Relaxed surfaces of Li11Ni13O32 (R32)

Miller indices refer to the conventional cell with roughly a = 11.2 Å, c = 13.8 Å. A slab's termination, or an adsorbate's site, needn't be the most stable one. Unless it was free, the lattice is the bulk crystal's, which may come from another functional.

A (10-11) slab (22 Li, 26 Ni and 64 O atoms, net moment 7.2 μB), relaxed in r2SCAN with the first 54 atoms held:
112
Lattice="7.9702 0 0 0.0529 7.9701 0 0 0 29.9591" pbc="T T F"
O 0.129 6.099 11.825
O 4.097 2.053 11.91
O 1.923 7.817 11.89
Ni 0 0 11.979
Ni 5.945 1.985 12.001
O 5.79 3.804 12.002
Ni 3.961 3.935 11.979
O 2.08 4.083 12.049
O 3.842 5.765 11.957
Ni 2.024 5.932 11.957
O 6.1 0.088 12.133
O 7.829 1.871 12.069
Li 6.927 4.983 12.974
Li 2.994 0.988 13.062
O 3.804 3.93 13.819
O 2.012 5.81 13.771
O 7.894 0.141 13.851
O 6.097 1.886 13.878
O 1.819 2.135 13.941
Ni 1.992 3.972 13.932
Ni 5.999 0.008 14.017
Ni 7.975 2.025 13.964
O 0.109 3.873 14.031
Li 4.038 5.95 13.986
O 6.064 6.164 14.127
O 4.181 0.008 14.184
Li 4.99 3.001 15
Li 1.149 6.955 14.959
O 1.891 4.003 15.745
O 0.018 2.18 15.783
Ni 0.053 4.009 15.914
O 6.185 4.178 15.921
O 5.996 7.874 15.865
Li 2.046 1.98 15.964
Ni 6.084 5.99 15.964
O 4.272 6.104 16.007
Ni 4.115 7.943 16.015
O 7.967 5.891 16.063
O 2.286 7.92 16.145
O 4.068 1.812 16.184
Li 3.087 4.916 16.928
Li 7.016 1.05 16.969
O 0.088 4.127 17.744
O 6.257 5.97 17.801
O 3.926 0.03 17.897
Li 6.03 3.945 17.943
Ni 0.101 5.946 17.911
O 2.2 1.752 17.988
Ni 4.038 1.913 17.996
Ni 2.131 7.908 17.964
O 4.008 3.725 18.11
O 1.979 6.031 18.051
O 0.247 7.84 18.077
O 5.876 1.92 18.157
Li 5.764 2.474 7.521
O 7.74 2.301 7.835
O 5.858 7.868 7.83
O 1.71 3.924 7.893
O 6.157 4.282 7.877
O 4.256 6.159 7.864
Li 1.771 1.983 7.98
Ni 7.947 4.022 8.076
O 7.913 5.955 8.109
Ni 6.026 6.082 8.067
Ni 4.033 7.959 8.062
O 4.085 1.811 8.179
O 2.27 7.941 8.192
Li 3.052 4.967 8.845
Li 6.977 0.933 8.979
O 6.199 6.039 9.842
O 2.147 1.802 9.947
O 7.945 4.203 9.861
O 3.86 0.078 10.039
Ni 3.997 1.951 10.023
Li 5.926 4 10.002
Ni 0.053 6.015 9.954
Ni 2.086 7.946 10.008
O 3.963 3.777 10.118
O 1.927 6.068 10.078
O 0.202 7.882 10.108
O 5.836 1.966 10.169
Li 1.03 2.96 10.901
Li 5.019 6.911 11.037
Li 1.013 2.917 18.85
Li 5.064 6.798 18.942
O 0.183 6.044 19.806
O 4.136 1.985 19.888
Ni 2.061 5.879 19.933
O 1.981 7.754 19.871
Ni 0.091 7.91 19.926
O 6.165 0.031 19.958
O 7.863 1.792 19.962
Ni 5.994 1.902 19.961
O 5.823 3.732 20.037
Ni 4.007 3.868 19.961
O 2.113 4.017 20.007
O 3.888 5.713 19.974
Li 3.02 0.939 21.128
O 7.887 0.005 21.787
Ni 1.979 3.843 21.83
O 3.833 3.877 21.808
O 1.972 5.697 21.777
O 6.167 1.785 21.872
Ni 0.065 1.915 21.91
Li 0.039 5.764 21.877
Ni 6.011 7.832 21.939
Li 5.94 3.864 21.977
Li 3.972 5.901 21.956
O 1.848 2.068 22.067
O 0.16 3.735 22.14
O 6.118 6.118 22.205
O 4.358 7.934 22.184
